Relaxed structures: Fm-3m Ac(100) on Pa-3 CoS2(100)

2 cells of Ac(100) on 1 of CoS2(100), with [010] along [010]; the film is strained by −2.7% and −2.7% in the plane and +5.9% along its normal. The learned potential PET-MAD placed the film on the substrate, for up to three pairs of terminations. DFT then relaxed up to 6 Å on each side of the interface, with the rest of the substrate held and the rest of the film rigid, and the same atoms of each slab alone.

The slab of Pa-3 CoS2(100) alone (10 Co and 20 S atoms), relaxed in r2SCAN+rVV10:
30
Lattice="5.5044 0 0 0 5.5044 0 0 0 25.6" pbc="T T F"
S 4.901 2.148 6.692
S 3.356 4.901 6.692
Co 0 0 7.296
Co 2.752 2.752 7.296
S 2.148 0.604 7.899
S 0.604 3.356 7.899
S 4.901 0.604 9.444
S 3.356 3.356 9.444
Co 2.752 0 10.048
Co 0 2.752 10.048
S 2.148 2.148 10.652
S 0.604 4.901 10.652
S 4.901 2.148 12.196
S 3.356 4.901 12.196
Co 0 0 12.8
Co 2.752 2.752 12.8
S 2.148 0.604 13.404
S 0.604 3.356 13.404
S 4.892 0.6 14.966
S 3.363 3.352 14.966
Co 5.499 2.735 15.565
Co 2.757 5.487 15.566
S 2.136 2.127 16.144
S 0.616 4.879 16.144
S 4.891 2.131 17.858
S 3.366 4.883 17.858
Co 2.703 2.729 18.265
Co 0.05 5.481 18.266
S 2.115 0.671 18.984
S 0.638 3.423 18.985

The strained slab of Fm-3m Ac(100) alone (10 Ac atoms), relaxed in r2SCAN+rVV10:
10
Lattice="5.5044 0 0 0 5.5044 0 0 0 24" pbc="T T F"
Ac 0.973 1.482 6.335
Ac 3.725 4.234 6.33
Ac 3.725 1.482 9.088
Ac 0.973 4.234 9.088
Ac 0.972 1.482 11.963
Ac 3.724 4.235 11.963
Ac 3.712 1.493 14.737
Ac 0.96 4.245 14.737
Ac 0.952 1.498 17.432
Ac 3.704 4.25 17.432
